Relaxed surfaces of TaSe2Cu (P63mc)

Miller indices refer to the conventional cell with roughly a = 3.5 Å, c = 13.8 Å. A slab's termination, or an adsorbate's site, needn't be the most stable one. Unless it was free, the lattice is the bulk crystal's, which may come from another functional.

A (10-10) slab (8 Cu, 16 Se and 8 Ta atoms), relaxed in r2SCAN:
32
Lattice="3.5298 0 0 0 13.8342 0 0 0 25.0897" pbc="T T F"
Se 0 5.228 7.231
Se 1.765 8.917 7.285
Se 1.765 12.09 7.313
Cu 1.765 6.7 7.994
Ta 0 10.442 8.445
Cu 0 13.355 8.428
Se 0 1.932 8.58
Ta 1.765 3.859 8.7
Cu 0 5.952 9.673
Se 0 8.613 10.299
Se 0 12 10.528
Ta 0 3.198 10.877
Se 1.765 5.081 11.317
Ta 1.765 10.203 11.426
Cu 1.765 13.082 11.656
Se 1.765 1.537 11.78
Se 1.765 8.454 13.31
Cu 1.765 6.165 13.434
Ta 1.765 3.286 13.663
Se 1.765 11.998 13.773
Ta 0 10.115 14.212
Se 0 5.083 14.562
Se 0 1.696 14.791
Cu 0 12.869 15.417
Ta 1.765 10.776 16.39
Se 0 8.849 16.51
Ta 0 3.525 16.645
Cu 0 6.438 16.661
Cu 1.765 13.617 17.096
Se 1.765 2 17.805
Se 1.765 5.173 17.777
Se 0 12.145 17.859

A (10-11) slab (16 Cu, 32 Se and 16 Ta atoms), relaxed in r2SCAN with the first 26 atoms held:
64
Lattice="7.0596 0 0 1.7649 14.1679 0 0 0 26.3422" pbc="T T F"
Se 1.765 0.651 11.081
Se 5.295 0.651 11.081
Cu 3.53 5.365 11.079
Cu 7.06 5.365 11.079
Se 3.53 7.625 11.578
Se 7.06 7.625 11.578
Se 1.765 3.868 11.792
Se 5.295 3.868 11.792
Se 3.53 10.843 12.289
Se 7.06 10.843 12.289
Ta 1.765 8.984 12.922
Ta 5.295 8.984 12.922
Ta 1.765 1.79 13.42
Ta 5.295 1.79 13.42
Cu 1.765 11.899 13.566
Cu 5.295 11.899 13.566
Cu 1.765 4.705 14.064
Cu 5.295 4.705 14.064
Se 1.765 14.159 14.066
Se 5.295 14.159 14.066
Se 1.765 6.965 14.563
Se 5.295 6.965 14.563
Se 3.53 3.209 14.777
Se 7.06 3.209 14.777
Se 1.765 10.183 15.274
Se 5.295 10.183 15.274
Se 3.56 0.743 7.043
Se 7.101 0.743 7.037
Ta 1.8 2.113 8.428
Ta 5.353 2.092 8.435
Se 3.618 4.055 8.483
Se 7.1 4.106 8.527
Se 1.717 8.287 8.548
Se 5.262 8.359 8.457
Cu 4.481 6.219 8.916
Cu 7.01 6.623 8.968
Se 5.282 11.438 9.044
Se 1.761 11.461 9.038
Cu 1.787 14 9.208
Cu 5.291 14.004 9.208
Ta 7.065 9.636 9.947
Ta 3.488 9.635 9.969
Cu 3.524 12.496 10.426
Cu 7.053 12.497 10.418
Ta 3.531 2.452 10.607
Ta 7.061 2.452 10.606
Ta 3.529 8.311 15.876
Ta 7.059 8.386 15.878
Ta 3.522 1.065 16.394
Ta 7.067 1.077 16.398
Cu 7.062 11.225 16.592
Cu 3.526 11.102 16.8
Cu 3.52 3.797 17.103
Se 3.524 13.431 17.08
Se 7.065 13.472 17.094
Cu 7.067 3.819 17.372
Se 3.529 6.089 17.501
Se 1.788 2.317 17.928
Se 5.271 2.329 17.915
Ta 1.418 7.534 18.138
Ta 5.643 7.533 18.136
Se 3.531 9.218 18.371
Se 7.06 9.593 18.41
Se 7.061 5.607 18.975
